Relaxed crystal structures

RbNaTa2O6 (Amm2), no spin, relaxed in r2SCAN:
{"group": "Amm2", "cell": {"a": 7.953, "b": 5.653, "c": 5.664}, "sites": [["Rb", "2a", 0, 0, 0], ["Na", "2b", 0.5, 0, 0.0258], ["Ta", "4c", 0.2546, 0, 0.5093], ["O", "2a", 0, 0, 0.4935], ["O", "2b", 0.5, 0, 0.4846], ["O", "8f", 0.2597, 0.25, 0.2411]]}

RbNaTa2O6 (Amm2), relaxed in r2SCAN:
{"group": "Amm2", "cell": {"a": 7.953, "b": 5.653, "c": 5.664}, "sites": [["Rb", "2a", 0, 0, 0], ["Na", "2b", 0.5, 0, 0.0258], ["Ta", "4c", 0.2546, 0, 0.5093], ["O", "2a", 0, 0, 0.4935], ["O", "2b", 0.5, 0, 0.4846], ["O", "8f", 0.2597, 0.25, 0.2411]]}

RbKTa2O6 (Cm), relaxed in r2SCAN:
{"group": "Cm", "cell": {"a": 5.683, "b": 5.679, "c": 8.039, "beta": 89.94}, "sites": [["Rb", "2a", 0, 0, 0], ["K", "2a", 0.001, 0, 0.5007], ["Ta", "2a", 0.5069, 0, 0.2562], ["Ta", "2a", 0.5074, 0, 0.7518], ["O", "2a", 0.4949, 0, 0.9951], ["O", "2a", 0.493, 0, 0.4962], ["O", "4b", 0.243, 0.251, 0.2512], ["O", "4b", 0.243, 0.251, 0.7423]]}

Rb2NaTa3O9 (Amm2), no spin, relaxed in r2SCAN:
{"group": "Amm2", "cell": {"a": 11.97, "b": 5.68, "c": 5.692}, "sites": [["Rb", "4c", 0.3304, 0, 0], ["Na", "2a", 0, 0, 0.0306], ["Ta", "2b", 0.5, 0, 0.5078], ["Ta", "4c", 0.1626, 0, 0.5119], ["O", "2a", 0, 0, 0.4814], ["O", "4c", 0.3316, 0, 0.4927], ["O", "4e", 0.5, 0.2485, 0.7414], ["O", "8f", 0.1591, 0.2493, 0.7398]]}

Rb3NaTa4O12 (Amm2), no spin, relaxed in r2SCAN:
{"group": "Amm2", "cell": {"a": 15.988, "b": 5.695, "c": 5.707}, "sites": [["Rb", "2a", 0, 0, 0], ["Rb", "4c", 0.253, 0, 0.0006], ["Na", "2b", 0.5, 0, 0.0333], ["Ta", "4c", 0.1261, 0, 0.5097], ["Ta", "4c", 0.3784, 0, 0.5135], ["O", "2a", 0, 0, 0.4926], ["O", "2b", 0.5, 0, 0.4799], ["O", "4c", 0.252, 0, 0.4922], ["O", "8f", 0.1262, 0.248, 0.7408], ["O", "8f", 0.381, 0.2488, 0.7393]]}

RbNaNb2O6 (Amm2), no spin, relaxed in r2SCAN:
{"group": "Amm2", "cell": {"a": 7.893, "b": 5.724, "c": 5.771}, "sites": [["Rb", "2a", 0, 0, 0], ["Na", "2b", 0.5, 0, 0.0428], ["Nb", "4c", 0.255, 0, 0.5197], ["O", "2a", 0, 0, 0.4838], ["O", "2b", 0.5, 0, 0.466], ["O", "8f", 0.2604, 0.2469, 0.7301]]}

RbNaNb2O6 (Amm2), relaxed in r2SCAN:
{"group": "Amm2", "cell": {"a": 7.892, "b": 5.725, "c": 5.773}, "sites": [["Rb", "2a", 0, 0, 0], ["Na", "2b", 0.5, 0, 0.0432], ["Nb", "4c", 0.255, 0, 0.5197], ["O", "2a", 0, 0, 0.4836], ["O", "2b", 0.5, 0, 0.4657], ["O", "8f", 0.2603, 0.2468, 0.7299]]}

RbNbWO6 (Cc), relaxed in r2SCAN:
{"group": "Cc", "cell": {"a": 10.452, "b": 10.238, "c": 7.354, "beta": 134.11}, "sites": [["Rb", "4a", 0, 0.633, 0.25], ["Nb", "4a", 0.0656, -0.0168, 0.0784], ["W", "4a", 0.2905, 0.2558, 0.5295], ["O", "4a", 0.0784, 0.933, 0.3367], ["O", "4a", 0.0694, 0.318, 0.3158], ["O", "4a", 0.259, 0.1312, 0.6926], ["O", "4a", 0.2602, 0.1263, 0.3318], ["O", "4a", 0.8857, 0.1325, 0.3228], ["O", "4a", 0.8889, 0.126, 0.9638]]}

RbNaTa2O6 (R3m), relaxed in LDA:
{"group": "R3m", "cell": {"a": 5.592, "c": 13.714}, "sites": [["Rb", "3a", 0, 0, 0], ["Na", "3a", 0, 0, 0.49], ["Ta", "3a", 0, 0, 0.248], ["Ta", "3a", 0, 0, 0.7481], ["O", "9b", 0.8332, 0.1668, 0.1689], ["O", "9b", 0.8321, 0.1679, 0.67]]}

RbNaTa2O6 (C2/m), relaxed in r2SCAN:
{"group": "C2/m", "cell": {"a": 9.672, "b": 8.329, "c": 7.577, "beta": 96.84}, "sites": [["Rb", "4h", 0, 0.2259, 0.5], ["Na", "4i", 0.6704, 0, 0.2175], ["Ta", "4g", 0, 0.1917, 0], ["Ta", "4i", 0.2685, 0, 0.22], ["O", "4i", 0.1193, 0, 0.9323], ["O", "4i", 0.3241, 0, 0.4561], ["O", "8j", 0.3993, 0.1559, 0.124], ["O", "8j", 0.1367, 0.1784, 0.217]]}
